Relaxed crystal structures

MgBeSi2P4 (I-4), relaxed in r2SCAN:
{"group": "I-4", "cell": {"a": 5.368, "c": 10.417}, "sites": [["Mg", "2a", 0, 0, 0], ["Be", "2c", 0, 0.5, 0.25], ["Si", "2b", 0, 0, 0.5], ["Si", "2d", 0, 0.5, 0.75], ["P", "8g", 0.2288, 0.2354, 0.3657]]}

Hg2BeTe3 (Cmc21), relaxed in r2SCAN:
{"group": "Cmc2_1", "cell": {"a": 13.198, "b": 7.642, "c": 7.234}, "sites": [["Hg", "8b", 0.159, 0.1708, 0], ["Be", "4a", 0, 0.3454, 0.4938], ["Te", "4a", 0, 0.3688, 0.8383], ["Te", "8b", 0.1503, 0.186, 0.3913]]}

BeP2 (C2/c), relaxed in r2SCAN:
{"group": "C2/c", "cell": {"a": 10.041, "b": 10.04, "c": 7.923, "beta": 108.42}, "sites": [["Be", "8f", 0.0835, 0.1864, 0.0765], ["Be", "8f", 0.1703, 0.4394, 0.4269], ["P", "4e", 0, 0.067, 0.25], ["P", "4e", 0, 0.5578, 0.25], ["P", "8f", 0.0807, 0.312, 0.5796], ["P", "8f", 0.1659, 0.064, 0.9158], ["P", "8f", 0.2462, 0.3122, 0.2531]]}
